Relaxed structures from a DFT study of the etch step (*O)2SiF2 + CF4(g) → (*O)SiF3 + *OCF3 (CF4 breaking the Si-O back bond) on α-quartz SiO2(0001) with 9.7 F per nm²

They can include metastable forms, forms that only their symmetry keeps from distorting, and reference structures, such as a clean host or a free molecule. Many lattices were held, and may come from another functional. Learned potentials proposed many of the starting structures, and made any amorphous part.

A slab (1 C, 18 F, 14 H, 70 O and 35 Si atoms), relaxed in r2SCAN+rVV10 with the first 56 atoms held:
138
Lattice="12.8783 0 0 -6.4392 11.153 0 0 0 25" pbc="T T F"
O 4.898 0.035 6
H 0.004 0.703 6.009
O 0.299 1.628 6
H 8.283 2.296 6.009
O 8.578 3.221 6
H 3.683 3.89 6.009
O 3.978 4.815 6
H -0.916 5.483 6.009
O -0.621 6.408 6
H 7.363 7.076 6.009
O 7.658 8.001 6
H 2.764 8.669 6.009
O 3.058 9.595 6
H -1.836 10.263 6.009
H 6.634 0.006 6.192
H 2.035 1.599 6.192
H 10.314 3.192 6.192
H 5.714 4.786 6.192
H 1.115 6.379 6.192
H -3.484 7.972 6.192
H 4.794 9.565 6.192
O 7.541 0.274 6.441
O 2.942 1.867 6.441
O -1.658 3.46 6.441
O 6.621 5.053 6.441
O 2.022 6.647 6.441
O -2.578 8.24 6.441
O 5.701 9.833 6.441
Si 4.106 0.968 7.098
Si -0.493 2.562 7.098
Si 7.786 4.155 7.098
Si 3.187 5.748 7.098
Si -1.413 7.341 7.098
Si 6.866 8.935 7.098
Si 2.267 10.528 7.098
O 9.677 0.513 7.697
O 5.077 2.107 7.697
O 0.478 3.7 7.697
O 8.757 5.293 7.697
O 4.157 6.887 7.697
O -0.442 8.48 7.697
O -5.042 10.073 7.697
O -0.869 1.538 8.291
O 7.41 3.131 8.291
O 2.81 4.724 8.291
O -1.789 6.317 8.291
O 6.49 7.911 8.291
O 1.891 9.504 8.291
O -2.709 11.097 8.291
Si 10.744 0.739 8.89
Si 6.144 2.333 8.89
Si 1.545 3.926 8.89
Si -3.054 5.519 8.89
Si 5.225 7.113 8.89
Si 0.625 8.706 8.89
Si -3.974 10.299 8.89
O 6.633 0.922 9.499
O 2.046 2.517 9.493
O 10.327 4.107 9.485
O 5.725 5.703 9.492
O 1.122 7.296 9.493
O -3.475 8.888 9.49
O 4.8 10.478 9.483
O 10.049 1.572 10.089
O 5.444 3.17 10.084
O 0.846 4.762 10.088
O 9.13 6.352 10.089
O 4.519 7.945 10.084
O -0.074 9.543 10.088
O -4.674 11.136 10.084
Si 1.714 1.477 10.688
Si 9.995 3.071 10.682
Si 5.394 4.664 10.687
Si 0.795 6.258 10.69
Si -3.804 7.85 10.686
Si 4.467 9.442 10.679
Si -0.131 11.036 10.696
O 4.846 0.143 11.327
O 0.244 1.747 11.293
O 8.525 3.338 11.284
O 3.928 4.931 11.3
O -0.67 6.525 11.309
O 7.6 8.107 11.287
O 3.001 9.711 11.291
O 7.399 0.079 11.875
O 2.797 1.666 11.873
O -1.802 3.265 11.869
O 6.48 4.851 11.87
O 1.884 6.452 11.869
O -2.719 8.045 11.87
O 5.554 9.634 11.859
Si 4.101 0.963 12.509
Si -0.489 2.562 12.483
Si 7.792 4.142 12.481
Si 3.194 5.746 12.489
Si -1.41 7.34 12.495
Si 6.868 8.932 12.471
Si 2.273 10.525 12.484
O 9.691 0.503 13.091
O 5.068 2.104 13.117
O 0.486 3.698 13.087
O 8.766 5.273 13.094
O 4.171 6.878 13.098
O -0.435 8.471 13.111
O -5.029 10.071 13.054
O -0.863 1.55 13.683
O 7.422 3.112 13.665
O 2.813 4.734 13.687
O -1.794 6.328 13.691
O 6.496 7.93 13.679
O 1.901 9.511 13.681
O -2.728 11.115 13.714
Si 10.816 0.647 14.235
Si 1.604 3.843 14.238
Si -2.995 5.426 14.244
Si 5.3 7.025 14.237
Si 0.704 8.609 14.243
Si -3.943 10.212 14.236
Si 6.2 2.262 14.252
F 2.165 2.428 14.642
F 10.457 4.017 14.648
F 5.879 5.613 14.626
F 1.277 7.193 14.625
F -3.389 8.795 14.64
F 4.949 10.385 14.625
F 6.731 0.845 14.69
F 10.192 1.266 15.528
F 5.607 2.957 15.521
F 0.97 4.477 15.519
F 9.247 6.053 15.527
F 4.68 7.643 15.532
F 0.103 9.228 15.546
F -4.636 10.828 15.497
F 3.84 1.219 16.769
F -2.163 10.255 16.867
C 4.342 0.254 17.527
F 5.606 0.525 17.809
F 3.644 0.159 18.646

A slab (1 C, 18 F, 14 H, 70 O and 35 Si atoms), relaxed in r2SCAN+rVV10 with the first 56 atoms held:
138
Lattice="12.8783 0 0 -6.4392 11.153 0 0 0 25" pbc="T T F"
O 4.898 0.035 6
H 0.004 0.703 6.009
O 0.299 1.628 6
H 8.283 2.296 6.009
O 8.578 3.221 6
H 3.683 3.89 6.009
O 3.978 4.815 6
H -0.916 5.483 6.009
O -0.621 6.408 6
H 7.363 7.076 6.009
O 7.658 8.001 6
H 2.764 8.669 6.009
O 3.058 9.595 6
H -1.836 10.263 6.009
H 6.634 0.006 6.192
H 2.035 1.599 6.192
H 10.314 3.192 6.192
H 5.714 4.786 6.192
H 1.115 6.379 6.192
H -3.484 7.972 6.192
H 4.794 9.565 6.192
O 7.541 0.274 6.441
O 2.942 1.867 6.441
O -1.658 3.46 6.441
O 6.621 5.053 6.441
O 2.022 6.647 6.441
O -2.578 8.24 6.441
O 5.701 9.833 6.441
Si 4.106 0.968 7.098
Si -0.493 2.562 7.098
Si 7.786 4.155 7.098
Si 3.187 5.748 7.098
Si -1.413 7.341 7.098
Si 6.866 8.935 7.098
Si 2.267 10.528 7.098
O 9.677 0.513 7.697
O 5.077 2.107 7.697
O 0.478 3.7 7.697
O 8.757 5.293 7.697
O 4.157 6.887 7.697
O -0.442 8.48 7.697
O -5.042 10.073 7.697
O -0.869 1.538 8.291
O 7.41 3.131 8.291
O 2.81 4.724 8.291
O -1.789 6.317 8.291
O 6.49 7.911 8.291
O 1.891 9.504 8.291
O -2.709 11.097 8.291
Si 10.744 0.739 8.89
Si 6.144 2.333 8.89
Si 1.545 3.926 8.89
Si -3.054 5.519 8.89
Si 5.225 7.113 8.89
Si 0.625 8.706 8.89
Si -3.974 10.299 8.89
O 10.348 4.086 9.415
O 4.819 10.476 9.443
O 6.601 0.92 9.513
O 2.098 2.54 9.506
O 5.692 5.702 9.517
O 1.107 7.3 9.524
O -3.486 8.888 9.513
O 0.784 4.747 10.048
O 1.811 0.002 10.103
O 9.995 1.537 10.063
O 5.456 3.18 10.095
O 9.144 6.343 10.101
O 4.586 7.969 10.114
O -0.091 9.551 10.082
Si 9.957 3.054 10.591
Si 1.769 1.501 10.702
Si 5.403 4.667 10.729
Si 0.729 6.227 10.679
Si -3.8 7.84 10.708
Si 4.553 9.481 10.681
Si -0.117 11.034 10.721
O 8.473 3.376 11.113
O 0.29 1.783 11.269
O -0.741 6.505 11.281
O 7.597 8.074 11.3
O 3.949 4.905 11.392
O 3.111 9.72 11.351
O 4.903 0.162 11.457
O 7.469 0.067 11.838
O 11.01 3.197 11.788
O 5.713 9.795 11.777
O 2.846 1.691 11.906
O 6.519 4.875 11.892
O 1.788 6.318 11.886
O -2.741 8.024 11.918
Si -0.54 2.558 12.419
Si 7.872 4.151 12.394
Si -1.415 7.32 12.511
Si 6.829 8.87 12.477
Si 2.315 10.523 12.507
Si 4.198 1.112 12.56
Si 3.065 5.604 12.554
O 0.301 3.802 13
O 8.947 5.177 13.01
O 5.178 2.29 13.088
O -0.409 8.45 13.075
O 9.674 0.519 13.159
O 3.845 6.78 13.305
O -4.964 9.644 13.422
O 6.106 7.869 13.489
O -0.836 1.499 13.596
O 7.617 3.074 13.562
O 2.673 4.513 13.686
O -1.744 6.33 13.746
O 1.909 9.496 13.677
O 3.859 0.204 13.888
Si 10.858 0.644 14.24
Si 6.364 2.329 14.2
Si -2.832 5.239 14.192
Si 0.706 8.601 14.231
Si 1.299 3.912 14.254
Si 5.069 6.994 14.304
F -2.144 3.828 14.365
F 8.383 7.288 14.371
F 6.776 0.853 14.563
F 1.276 7.193 14.633
F 4.974 10.37 14.611
F 5.732 5.624 14.7
Si -4.399 8.826 14.705
F 1.51 2.475 14.837
F -2.866 8.989 14.962
C 3.7 0.525 15.185
F 3.804 1.84 15.417
F 0.681 4.766 15.408
F 5.981 3.057 15.525
F 0.093 9.229 15.522
F 2.477 0.141 15.602
F 10.322 1.286 15.561
F 9.494 5.499 15.632
F 4.604 7.694 15.621
F 7.633 9.063 15.993
F -1.841 11.082 15.957

A slab (1 C, 18 F, 14 H, 70 O and 35 Si atoms), relaxed in r2SCAN+rVV10 with the first 56 atoms held:
138
Lattice="12.8783 0 0 -6.4392 11.153 0 0 0 25" pbc="T T F"
O 4.898 0.035 6
H 0.004 0.703 6.009
O 0.299 1.628 6
H 8.283 2.296 6.009
O 8.578 3.221 6
H 3.683 3.89 6.009
O 3.978 4.815 6
H -0.916 5.483 6.009
O -0.621 6.408 6
H 7.363 7.076 6.009
O 7.658 8.001 6
H 2.764 8.669 6.009
O 3.058 9.595 6
H -1.836 10.263 6.009
H 6.634 0.006 6.192
H 2.035 1.599 6.192
H 10.314 3.192 6.192
H 5.714 4.786 6.192
H 1.115 6.379 6.192
H -3.484 7.972 6.192
H 4.794 9.565 6.192
O 7.541 0.274 6.441
O 2.942 1.867 6.441
O -1.658 3.46 6.441
O 6.621 5.053 6.441
O 2.022 6.647 6.441
O -2.578 8.24 6.441
O 5.701 9.833 6.441
Si 4.106 0.968 7.098
Si -0.493 2.562 7.098
Si 7.786 4.155 7.098
Si 3.187 5.748 7.098
Si -1.413 7.341 7.098
Si 6.866 8.935 7.098
Si 2.267 10.528 7.098
O 9.677 0.513 7.697
O 5.077 2.107 7.697
O 0.478 3.7 7.697
O 8.757 5.293 7.697
O 4.157 6.887 7.697
O -0.442 8.48 7.697
O -5.042 10.073 7.697
O -0.869 1.538 8.291
O 7.41 3.131 8.291
O 2.81 4.724 8.291
O -1.789 6.317 8.291
O 6.49 7.911 8.291
O 1.891 9.504 8.291
O -2.709 11.097 8.291
Si 10.744 0.739 8.89
Si 6.144 2.333 8.89
Si 1.545 3.926 8.89
Si -3.054 5.519 8.89
Si 5.225 7.113 8.89
Si 0.625 8.706 8.89
Si -3.974 10.299 8.89
O 6.642 0.92 9.487
O 2.042 2.513 9.488
O 10.32 4.107 9.489
O 5.722 5.7 9.489
O 1.124 7.294 9.488
O -3.474 8.887 9.487
O 4.803 10.481 9.488
O 10.043 1.573 10.087
O 5.446 3.168 10.087
O 0.846 4.761 10.086
O 9.126 6.355 10.086
O 4.526 7.948 10.087
O -0.076 9.54 10.086
O -4.674 11.134 10.087
Si 1.712 1.478 10.685
Si 9.99 3.07 10.686
Si 5.393 4.664 10.686
Si 0.795 6.257 10.685
Si -3.803 7.852 10.685
Si 4.477 9.445 10.685
Si -0.128 11.037 10.684
O 4.844 0.153 11.296
O 0.244 1.744 11.297
O 8.522 3.336 11.298
O 3.924 4.927 11.297
O -0.673 6.524 11.295
O 7.608 8.121 11.295
O 3.01 9.713 11.299
O 7.398 0.075 11.866
O 2.799 1.673 11.867
O -1.802 3.263 11.867
O 6.478 4.859 11.869
O 1.88 6.447 11.868
O -2.717 8.044 11.866
O 5.566 9.642 11.864
Si 4.11 0.969 12.485
Si -0.492 2.558 12.486
Si 7.788 4.153 12.487
Si 3.189 5.74 12.488
Si -1.408 7.337 12.486
Si 6.871 8.931 12.486
Si 2.27 10.526 12.486
O 9.678 0.511 13.097
O 5.086 2.102 13.092
O 0.482 3.692 13.095
O 8.766 5.286 13.093
O 4.162 6.873 13.096
O -0.432 8.47 13.095
O -5.032 10.058 13.107
O -0.869 1.543 13.683
O 7.41 3.143 13.687
O 2.811 4.725 13.684
O -1.783 6.32 13.681
O 6.487 7.91 13.672
O 1.894 9.511 13.682
O -2.705 11.109 13.682
Si 10.808 0.643 14.237
Si 6.208 2.243 14.239
Si 1.605 3.834 14.241
Si -2.988 5.428 14.238
Si 5.285 7.024 14.242
Si 0.693 8.612 14.239
Si -3.898 10.202 14.242
F 6.776 0.827 14.63
F 2.167 2.417 14.639
F 10.453 4.012 14.635
F 1.262 7.197 14.631
F -3.315 8.791 14.627
F 4.934 10.375 14.612
F 5.85 5.613 14.654
F 10.194 1.257 15.537
F 5.581 2.864 15.53
F 0.981 4.463 15.529
F 9.269 6.058 15.527
F 4.648 7.663 15.521
F 0.07 9.238 15.529
F -4.513 10.823 15.54
F 7.344 8.21 16.493
F 6.064 9.813 17.192
C 6.889 8.851 17.569
F -4.968 9.372 18.228
F 6.247 7.993 18.345

A slab (1 C, 18 F, 14 H, 70 O and 35 Si atoms), relaxed in r2SCAN+rVV10 with the first 56 atoms held:
138
Lattice="12.8783 0 0 -6.4392 11.153 0 0 0 25" pbc="T T F"
O 4.898 0.035 6
H 0.004 0.703 6.009
O 0.299 1.628 6
H 8.283 2.296 6.009
O 8.578 3.221 6
H 3.683 3.89 6.009
O 3.978 4.815 6
H -0.916 5.483 6.009
O -0.621 6.408 6
H 7.363 7.076 6.009
O 7.658 8.001 6
H 2.764 8.669 6.009
O 3.058 9.595 6
H -1.836 10.263 6.009
H 6.634 0.006 6.192
H 2.035 1.599 6.192
H 10.314 3.192 6.192
H 5.714 4.786 6.192
H 1.115 6.379 6.192
H -3.484 7.972 6.192
H 4.794 9.565 6.192
O 7.541 0.274 6.441
O 2.942 1.867 6.441
O -1.658 3.46 6.441
O 6.621 5.053 6.441
O 2.022 6.647 6.441
O -2.578 8.24 6.441
O 5.701 9.833 6.441
Si 4.106 0.968 7.098
Si -0.493 2.562 7.098
Si 7.786 4.155 7.098
Si 3.187 5.748 7.098
Si -1.413 7.341 7.098
Si 6.866 8.935 7.098
Si 2.267 10.528 7.098
O 9.677 0.513 7.697
O 5.077 2.107 7.697
O 0.478 3.7 7.697
O 8.757 5.293 7.697
O 4.157 6.887 7.697
O -0.442 8.48 7.697
O -5.042 10.073 7.697
O -0.869 1.538 8.291
O 7.41 3.131 8.291
O 2.81 4.724 8.291
O -1.789 6.317 8.291
O 6.49 7.911 8.291
O 1.891 9.504 8.291
O -2.709 11.097 8.291
Si 10.744 0.739 8.89
Si 6.144 2.333 8.89
Si 1.545 3.926 8.89
Si -3.054 5.519 8.89
Si 5.225 7.113 8.89
Si 0.625 8.706 8.89
Si -3.974 10.299 8.89
O 6.641 0.919 9.485
O 2.041 2.514 9.489
O 10.323 4.107 9.487
O 5.722 5.7 9.487
O 1.121 7.294 9.489
O -3.478 8.887 9.489
O 4.804 10.48 9.488
O 10.044 1.574 10.086
O 5.447 3.167 10.088
O 0.844 4.762 10.086
O 9.127 6.354 10.088
O 4.524 7.946 10.085
O -0.077 9.54 10.085
O -4.669 11.135 10.089
Si 1.717 1.479 10.688
Si 9.993 3.071 10.684
Si 5.394 4.664 10.685
Si 0.793 6.258 10.687
Si -3.806 7.851 10.686
Si 4.472 9.442 10.683
Si -0.128 11.037 10.683
O 4.847 0.156 11.299
O 0.248 1.739 11.302
O 8.525 3.34 11.294
O 3.926 4.927 11.298
O -0.672 6.527 11.304
O 7.602 8.112 11.294
O 3.002 9.707 11.289
O 7.402 0.077 11.86
O 2.806 1.681 11.867
O -1.797 3.263 11.865
O 6.481 4.86 11.866
O 1.883 6.45 11.865
O -2.721 8.046 11.87
O 5.555 9.631 11.868
Si 4.11 0.968 12.49
Si -0.489 2.558 12.488
Si 7.792 4.156 12.483
Si 3.191 5.744 12.486
Si -1.41 7.344 12.491
Si 6.867 8.926 12.484
Si 2.271 10.525 12.479
O 9.69 0.504 13.081
O 5.089 2.091 13.112
O 0.488 3.693 13.091
O 8.768 5.29 13.089
O 4.167 6.878 13.091
O -0.437 8.479 13.101
O -5.037 10.06 13.087
O -0.871 1.551 13.689
O 7.417 3.144 13.682
O 2.812 4.735 13.685
O -1.789 6.334 13.69
O 6.493 7.914 13.683
O 1.897 9.511 13.677
O -2.72 11.104 13.677
Si 10.802 0.652 14.237
Si 6.234 2.222 14.238
Si 1.605 3.843 14.241
Si -2.992 5.433 14.24
Si 5.287 7.02 14.24
Si 0.697 8.614 14.237
Si -3.926 10.219 14.243
F 6.828 0.806 14.59
F 10.456 4.018 14.633
F 5.849 5.604 14.639
F 1.263 7.197 14.623
F 4.929 10.393 14.64
F 2.172 2.432 14.65
F -3.36 8.812 14.666
F 10.161 1.28 15.517
F 0.971 4.48 15.521
F 9.254 6.055 15.528
F 4.66 7.651 15.525
F 0.088 9.236 15.538
F -4.579 10.863 15.51
F 5.635 2.817 15.555
F 4.608 0.146 16.425
F 6.447 0.493 17.513
C 5.179 0.135 17.628
F -1.338 10.07 18.136
F 4.545 0.987 18.416

A slab (1 C, 18 F, 14 H, 70 O and 35 Si atoms), relaxed in r2SCAN+rVV10 with the first 56 atoms held:
138
Lattice="12.8783 0 0 -6.4392 11.153 0 0 0 25" pbc="T T F"
O 4.898 0.035 6
H 0.004 0.703 6.009
O 0.299 1.628 6
H 8.283 2.296 6.009
O 8.578 3.221 6
H 3.683 3.89 6.009
O 3.978 4.815 6
H -0.916 5.483 6.009
O -0.621 6.408 6
H 7.363 7.076 6.009
O 7.658 8.001 6
H 2.764 8.669 6.009
O 3.058 9.595 6
H -1.836 10.263 6.009
H 6.634 0.006 6.192
H 2.035 1.599 6.192
H 10.314 3.192 6.192
H 5.714 4.786 6.192
H 1.115 6.379 6.192
H -3.484 7.972 6.192
H 4.794 9.565 6.192
O 7.541 0.274 6.441
O 2.942 1.867 6.441
O -1.658 3.46 6.441
O 6.621 5.053 6.441
O 2.022 6.647 6.441
O -2.578 8.24 6.441
O 5.701 9.833 6.441
Si 4.106 0.968 7.098
Si -0.493 2.562 7.098
Si 7.786 4.155 7.098
Si 3.187 5.748 7.098
Si -1.413 7.341 7.098
Si 6.866 8.935 7.098
Si 2.267 10.528 7.098
O 9.677 0.513 7.697
O 5.077 2.107 7.697
O 0.478 3.7 7.697
O 8.757 5.293 7.697
O 4.157 6.887 7.697
O -0.442 8.48 7.697
O -5.042 10.073 7.697
O -0.869 1.538 8.291
O 7.41 3.131 8.291
O 2.81 4.724 8.291
O -1.789 6.317 8.291
O 6.49 7.911 8.291
O 1.891 9.504 8.291
O -2.709 11.097 8.291
Si 10.744 0.739 8.89
Si 6.144 2.333 8.89
Si 1.545 3.926 8.89
Si -3.054 5.519 8.89
Si 5.225 7.113 8.89
Si 0.625 8.706 8.89
Si -3.974 10.299 8.89
O 6.643 0.92 9.487
O 2.042 2.513 9.487
O 10.322 4.107 9.489
O 5.723 5.701 9.488
O 1.123 7.294 9.489
O -3.478 8.886 9.488
O 4.801 10.48 9.489
O 10.045 1.575 10.087
O 5.447 3.167 10.087
O 0.846 4.761 10.086
O 9.125 6.354 10.086
O 4.523 7.946 10.085
O -0.075 9.541 10.086
O -4.671 11.134 10.088
Si 1.716 1.479 10.686
Si 9.994 3.071 10.687
Si 5.395 4.664 10.685
Si 0.794 6.257 10.685
Si -3.808 7.85 10.685
Si 4.47 9.443 10.685
Si -0.127 11.038 10.684
O 4.845 0.154 11.295
O 0.249 1.742 11.3
O 8.528 3.338 11.3
O 3.927 4.929 11.297
O -0.674 6.524 11.297
O 7.601 8.114 11.294
O 3.002 9.708 11.296
O 7.398 0.077 11.867
O 2.805 1.679 11.864
O -1.795 3.264 11.867
O 6.482 4.858 11.866
O 1.882 6.449 11.866
O -2.721 8.043 11.867
O 5.556 9.633 11.867
Si 4.11 0.967 12.486
Si -0.488 2.558 12.488
Si 7.791 4.153 12.489
Si 3.191 5.743 12.486
Si -1.41 7.339 12.485
Si 6.866 8.928 12.484
Si 2.269 10.525 12.485
O 9.685 0.505 13.092
O 5.088 2.091 13.105
O 0.488 3.689 13.098
O 8.764 5.287 13.099
O 4.166 6.877 13.093
O -0.434 8.473 13.092
O -5.037 10.062 13.09
O -0.869 1.545 13.685
O 7.413 3.139 13.684
O 2.815 4.73 13.683
O -1.786 6.326 13.683
O 6.492 7.915 13.683
O 1.891 9.513 13.684
O -2.717 11.102 13.673
Si 10.807 0.647 14.239
Si 6.214 2.24 14.248
Si 1.613 3.833 14.242
Si -2.989 5.431 14.242
Si 5.289 7.018 14.239
Si 0.692 8.609 14.235
Si -3.917 10.21 14.239
F 6.793 0.83 14.644
F 2.181 2.419 14.64
F 10.456 4.016 14.637
F 5.857 5.604 14.633
F 1.265 7.193 14.619
F -3.346 8.8 14.643
F 4.934 10.384 14.632
F 10.18 1.27 15.529
F 5.594 2.876 15.535
F 0.989 4.463 15.53
F 9.271 6.06 15.533
F 4.663 7.644 15.528
F 0.068 9.222 15.533
F -4.559 10.837 15.52
F 4.596 0.23 16.46
F -2.341 9.541 17.478
C -1.842 10.758 17.635
F -0.604 10.682 18.09
F 3.849 0.285 18.489

A slab (1 C, 18 F, 14 H, 70 O and 35 Si atoms), relaxed in r2SCAN+rVV10 with the first 56 atoms held:
138
Lattice="12.8783 0 0 -6.4392 11.153 0 0 0 25" pbc="T T F"
O 4.898 0.035 6
H 0.004 0.703 6.009
O 0.299 1.628 6
H 8.283 2.296 6.009
O 8.578 3.221 6
H 3.683 3.89 6.009
O 3.978 4.815 6
H -0.916 5.483 6.009
O -0.621 6.408 6
H 7.363 7.076 6.009
O 7.658 8.001 6
H 2.764 8.669 6.009
O 3.058 9.595 6
H -1.836 10.263 6.009
H 6.634 0.006 6.192
H 2.035 1.599 6.192
H 10.314 3.192 6.192
H 5.714 4.786 6.192
H 1.115 6.379 6.192
H -3.484 7.972 6.192
H 4.794 9.565 6.192
O 7.541 0.274 6.441
O 2.942 1.867 6.441
O -1.658 3.46 6.441
O 6.621 5.053 6.441
O 2.022 6.647 6.441
O -2.578 8.24 6.441
O 5.701 9.833 6.441
Si 4.106 0.968 7.098
Si -0.493 2.562 7.098
Si 7.786 4.155 7.098
Si 3.187 5.748 7.098
Si -1.413 7.341 7.098
Si 6.866 8.935 7.098
Si 2.267 10.528 7.098
O 9.677 0.513 7.697
O 5.077 2.107 7.697
O 0.478 3.7 7.697
O 8.757 5.293 7.697
O 4.157 6.887 7.697
O -0.442 8.48 7.697
O -5.042 10.073 7.697
O -0.869 1.538 8.291
O 7.41 3.131 8.291
O 2.81 4.724 8.291
O -1.789 6.317 8.291
O 6.49 7.911 8.291
O 1.891 9.504 8.291
O -2.709 11.097 8.291
Si 10.744 0.739 8.89
Si 6.144 2.333 8.89
Si 1.545 3.926 8.89
Si -3.054 5.519 8.89
Si 5.225 7.113 8.89
Si 0.625 8.706 8.89
Si -3.974 10.299 8.89
O 5.722 5.693 9.448
O -3.447 8.882 9.441
O 6.562 0.908 9.513
O 10.346 4.109 9.466
O 1.112 7.292 9.487
O 4.803 10.479 9.492
O 2.086 2.56 9.596
O 0.79 4.76 10.05
O 1.827 0.003 10.114
O 10.024 1.575 10.069
O 5.46 3.185 10.083
O 9.134 6.374 10.086
O 4.503 7.925 10.077
O -0.088 9.535 10.085
Si 10.009 3.074 10.66
Si 5.406 4.682 10.667
Si 0.753 6.243 10.664
Si -3.76 7.883 10.669
Si 4.432 9.422 10.658
Si -0.137 11.017 10.723
Si 1.822 1.478 10.788
O 2.963 9.68 11.248
O 8.546 3.404 11.254
O 3.946 4.944 11.296
O -0.708 6.512 11.291
O 7.665 8.244 11.266
O 0.358 1.74 11.421
O 4.898 0.063 11.501
O 7.457 0.102 11.82
O -1.776 3.233 11.828
O 6.525 4.971 11.798
O 1.838 6.398 11.844
O -2.674 8.111 11.839
O 5.486 9.562 11.871
O 2.905 1.574 12.007
Si 7.883 4.348 12.387
Si 2.309 10.548 12.447
Si -0.476 2.584 12.521
Si 3.143 5.708 12.472
Si -1.365 7.415 12.462
Si 6.768 8.808 12.467
Si 4.294 1.035 12.658
O 5.325 2.273 12.93
O 8.906 5.493 12.89
O 9.768 0.524 12.978
O -0.314 8.521 12.99
O 0.398 3.803 13.118
O 4.024 6.88 13.133
O -5.41 9.98 13.379
O 6.46 7.591 13.465
O 2.799 4.657 13.644
O -0.884 1.62 13.749
O 7.559 3.479 13.701
O 1.966 9.571 13.686
O -1.749 6.518 13.752
O 4.205 0.288 14.109
Si 6.437 2.424 14.102
Si 10.746 0.747 14.238
Si -2.987 5.591 14.17
Si 5.209 6.93 14.213
Si 0.784 8.609 14.169
F 7.183 1.056 14.324
Si 1.538 3.883 14.253
F 1.361 7.187 14.515
F -3.865 8.941 14.54
F 1.984 2.43 14.638
F 10.431 4.171 14.575
C -4.941 9.745 14.614
F 5.631 5.49 14.675
F 4.815 10.512 14.769
F -4.62 10.92 15.162
F 9.986 1.451 15.41
F 5.725 2.862 15.423
F 9.127 6.177 15.401
F 0.99 4.58 15.539
F 4.744 7.723 15.475
F 0.118 9.148 15.476
F 7.073 9.171 15.451
Si 4.317 0.205 15.737
F 5.781 0.419 16.245
F -2.501 9.949 16.295
F 3.456 1.3 16.442

A slab (1 C, 18 F, 14 H, 70 O and 35 Si atoms), relaxed in r2SCAN+rVV10 with the first 56 atoms held:
138
Lattice="12.8783 0 0 -6.4392 11.153 0 0 0 25" pbc="T T F"
O 4.898 0.035 6
H 0.004 0.703 6.009
O 0.299 1.628 6
H 8.283 2.296 6.009
O 8.578 3.221 6
H 3.683 3.89 6.009
O 3.978 4.815 6
H -0.916 5.483 6.009
O -0.621 6.408 6
H 7.363 7.076 6.009
O 7.658 8.001 6
H 2.764 8.669 6.009
O 3.058 9.595 6
H -1.836 10.263 6.009
H 6.634 0.006 6.192
H 2.035 1.599 6.192
H 10.314 3.192 6.192
H 5.714 4.786 6.192
H 1.115 6.379 6.192
H -3.484 7.972 6.192
H 4.794 9.565 6.192
O 7.541 0.274 6.441
O 2.942 1.867 6.441
O -1.658 3.46 6.441
O 6.621 5.053 6.441
O 2.022 6.647 6.441
O -2.578 8.24 6.441
O 5.701 9.833 6.441
Si 4.106 0.968 7.098
Si -0.493 2.562 7.098
Si 7.786 4.155 7.098
Si 3.187 5.748 7.098
Si -1.413 7.341 7.098
Si 6.866 8.935 7.098
Si 2.267 10.528 7.098
O 9.677 0.513 7.697
O 5.077 2.107 7.697
O 0.478 3.7 7.697
O 8.757 5.293 7.697
O 4.157 6.887 7.697
O -0.442 8.48 7.697
O -5.042 10.073 7.697
O -0.869 1.538 8.291
O 7.41 3.131 8.291
O 2.81 4.724 8.291
O -1.789 6.317 8.291
O 6.49 7.911 8.291
O 1.891 9.504 8.291
O -2.709 11.097 8.291
Si 10.744 0.739 8.89
Si 6.144 2.333 8.89
Si 1.545 3.926 8.89
Si -3.054 5.519 8.89
Si 5.225 7.113 8.89
Si 0.625 8.706 8.89
Si -3.974 10.299 8.89
O 10.355 4.089 9.419
O 6.575 0.926 9.548
O 2.078 2.527 9.491
O 5.723 5.709 9.505
O 1.11 7.297 9.515
O -3.468 8.884 9.483
O 4.824 10.483 9.465
O 10.002 1.543 10.065
O 5.442 3.196 10.077
O 0.795 4.744 10.057
O 9.144 6.34 10.098
O 4.588 7.967 10.116
O -0.095 9.55 10.082
O -4.64 11.146 10.103
Si 9.961 3.059 10.596
Si 1.761 1.497 10.697
Si 5.408 4.679 10.713
Si 0.73 6.229 10.673
Si -3.783 7.845 10.681
Si 4.554 9.475 10.692
Si -0.136 11.024 10.75
O 8.475 3.381 11.109
O 0.29 1.788 11.289
O -0.744 6.498 11.262
O 7.612 8.095 11.253
O 3.959 4.987 11.352
O 3.112 9.706 11.36
O 4.898 0.126 11.522
O 11.002 3.205 11.807
O 5.708 9.758 11.811
O 7.468 0.039 11.854
O 2.857 1.697 11.869
O 6.508 4.858 11.894
O 1.777 6.335 11.889
O -2.724 8.038 11.881
Si -0.553 2.552 12.439
Si 7.859 4.136 12.395
Si 3.063 5.619 12.538
Si -1.419 7.314 12.488
Si 6.806 8.779 12.462
Si 2.306 10.485 12.525
Si 4.165 1.1 12.601
O 8.907 5.187 13.018
O 5.171 2.293 13.072
O 0.272 3.793 13.061
O -0.422 8.439 13.071
O 9.658 0.476 13.196
O 3.777 6.77 13.389
O 6.112 7.679 13.371
O -5.006 9.543 13.483
O 12.012 1.492 13.608
O 7.619 3.042 13.552
O 2.714 4.45 13.597
O -1.754 6.315 13.714
O 1.91 9.43 13.676
O 3.752 0.357 13.973
F 8.503 7.488 14.081
Si 6.355 2.3 14.178
Si 1.4 3.779 14.204
Si -2.869 5.267 14.193
Si 0.694 8.551 14.23
Si 10.857 0.604 14.26
Si 5.073 6.933 14.304
F -2.218 3.855 14.449
F 6.729 0.811 14.543
F 1.693 2.271 14.539
C -4.507 8.778 14.478
F 1.206 7.118 14.631
F 5 10.331 14.597
F 5.679 5.542 14.714
F -3.273 9.152 14.821
F 5.974 3.006 15.514
F 0.911 4.473 15.513
F 0.089 9.191 15.518
Si 3.49 0.509 15.557
F 10.336 1.221 15.598
F 9.406 5.653 15.583
F 4.732 7.712 15.613
F 7.604 8.778 15.56
F 2.034 0.094 15.952
F 3.718 1.984 16.04
F -1.935 10.791 16.365
